Relaxed structures from a DFT study of a free-standing 0.49 nm diameter [110] nanowire of CuAl2 (I4/mcm); 11 atoms per repeat

They can include metastable forms, forms that only their symmetry keeps from distorting, and reference structures, such as a clean host or a free molecule. Many lattices were held, and may come from another functional.

A wire (7 Al and 4 Cu atoms), relaxed in PBEsol:
11
Lattice="8.4783 0 0 0 15.3 0 0 -7.65 13.2502" pbc="T F F"
Al 6.358 5.193 5.489
Cu 4.574 3.194 5.714
Cu 8.143 3.193 5.713
Cu 0.289 5.533 5.804
Cu 3.951 5.532 5.804
Al 2.12 4.009 6.226
Al 6.359 2.141 7.249
Al 0.736 2.165 7.674
Al 3.503 2.165 7.673
Al 4.964 4.475 7.764
Al 7.754 4.475 7.764

A wire (7 Al and 4 Cu atoms), relaxed in r2SCAN:
11
Lattice="8.4783 0 0 0 15.3 0 0 -7.65 13.2502" pbc="T F F"
Al 6.359 5.24 5.551
Cu 4.595 3.176 5.711
Cu 8.123 3.176 5.711
Cu 0.298 5.516 5.781
Cu 3.941 5.516 5.781
Al 2.119 3.991 6.21
Al 6.359 2.167 7.296
Al 0.741 2.171 7.659
Al 3.498 2.171 7.66
Al 4.959 4.476 7.758
Al 7.758 4.476 7.758
